Relaxed structures from a DFT study of these cases:
- solid Ti(C13H14)(OMe)(Me) (C13H14 has SMILES CC(C)(c1ccc[cH-]1)c1ccc[cH-]1); molecular crystal, 4 formula units per primitive cell, hypothetical packing copied from the Zr analogue
- gaseous Ti(C13H14)(OMe)(Me) (C13H14 has SMILES CC(C)(c1ccc[cH-]1)c1ccc[cH-]1); 4 formula units per primitive cell, hypothetical packing copied from the Zr analogue

They can include metastable forms, forms that only their symmetry keeps from distorting, and reference structures, such as a clean host or a free molecule. Many lattices were held, and may come from another functional.

The crystal (TiC15H20O), relaxed in rev-vdW-DF2 with the lattice free:
{"group": "P2_1/c", "cell": {"a": 7.491, "b": 14.187, "c": 14.028, "beta": 121.58}, "sites": [["C", "4e", 0.0268, 0.064, 0.3243], ["C", "4e", 0.0281, 0.1829, 0.9312], ["C", "4e", 0.0454, 0.1339, 0.4122], ["C", "4e", 0.0673, 0.2359, 0.3847], ["C", "4e", 0.1276, 0.104, 0.9156], ["C", "4e", 0.1432, 0.6215, 0.0741], ["C", "4e", 0.1994, 0.2345, 0.8454], ["C", "4e", 0.2345, 0.1358, 0.8639], ["C", "4e", 0.2548, 0.1257, 0.5231], ["C", "4e", 0.2922, 0.1613, 0.6273], ["C", "4e", 0.3397, 0.6817, 0.4603], ["C", "4e", 0.356, 0.0459, 0.1729], ["C", "4e", 0.3886, 0.6444, 0.8557], ["C", "4e", 0.4539, 0.1167, 0.5339], ["C", "4e", 0.4883, 0.6707, 0.7981], ["H", "4e", 0.0267, 0.5087, 0.8519], ["H", "4e", 0.0596, 0.6812, 0.5267], ["H", "4e", 0.1213, 0.5757, 0.2557], ["H", "4e", 0.1267, 0.032, 0.9422], ["H", "4e", 0.1328, 0.6657, 0.0069], ["H", "4e", 0.1563, 0.5474, 0.0547], ["H", "4e", 0.1566, 0.07, 0.3093], ["H", "4e", 0.1724, 0.18, 0.6458], ["H", "4e", 0.1898, 0.0503, 0.1487], ["H", "4e", 0.195, 0.7009, 0.3816], ["H", "4e", 0.2203, 0.645, 0.8215], ["H", "4e", 0.2677, 0.22, 0.3102], ["H", "4e", 0.2877, 0.6403, 0.1531], ["H", "4e", 0.3284, 0.0929, 0.8422], ["H", "4e", 0.3411, 0.7165, 0.5307], ["H", "4e", 0.3423, 0.6046, 0.472], ["H", "4e", 0.3702, 0.5121, 0.6244], ["H", "4e", 0.411, 0.6981, 0.7132], ["H", "4e", 0.4505, 0.0269, 0.2624], ["H", "4e", 0.4823, 0.0949, 0.4685], ["O", "4e", 0.4242, 0.1323, 0.1542], ["Ti", "4e", 0.3843, 0.2178, 0.0456]]}

A free molecule (15 C, 20 H, 1 O and 1 Ti atoms), relaxed in rev-vdW-DF2:
37
pbc="F F F"
H -3.011 -2.673 1.179
H -2.32 -2.933 2.807
H -1.459 -3.554 1.364
H -1.774 2.088 -1.896
H -0.644 3.453 -2.01
H -0.66 2.192 -3.277
H 1.815 1.872 -2.982
H 2.518 1.529 -1.386
H 1.827 3.132 -1.715
H 2.558 -1.206 1.249
H 1.522 -1.339 2.701
H 1.478 -2.615 1.452
H 1.069 0.962 3.223
H -1.594 1.135 2.896
H 1.031 -3.076 -0.859
H -1.631 -2.729 -1.054
H 2.237 1.388 0.846
H -2.083 1.703 0.32
H 2.216 -0.702 -1.249
H -2.099 -0.132 -1.551
O -1.382 -1.494 1.674
C -2.067 -2.715 1.754
C -0.756 2.374 -2.195
C 1.703 2.054 -1.902
C 0.32 1.595 -1.431
C 1.573 -1.529 1.618
C 0.55 1.206 2.3
C -0.84 1.316 2.134
C 0.519 -2.145 -1.085
C -0.871 -1.963 -1.188
C 1.169 1.445 1.039
C -1.097 1.593 0.766
C 1.146 -0.885 -1.303
C -1.117 -0.588 -1.45
C 0.157 1.717 0.084
C 0.14 0.083 -1.563
Ti -0.143 -0.562 0.689
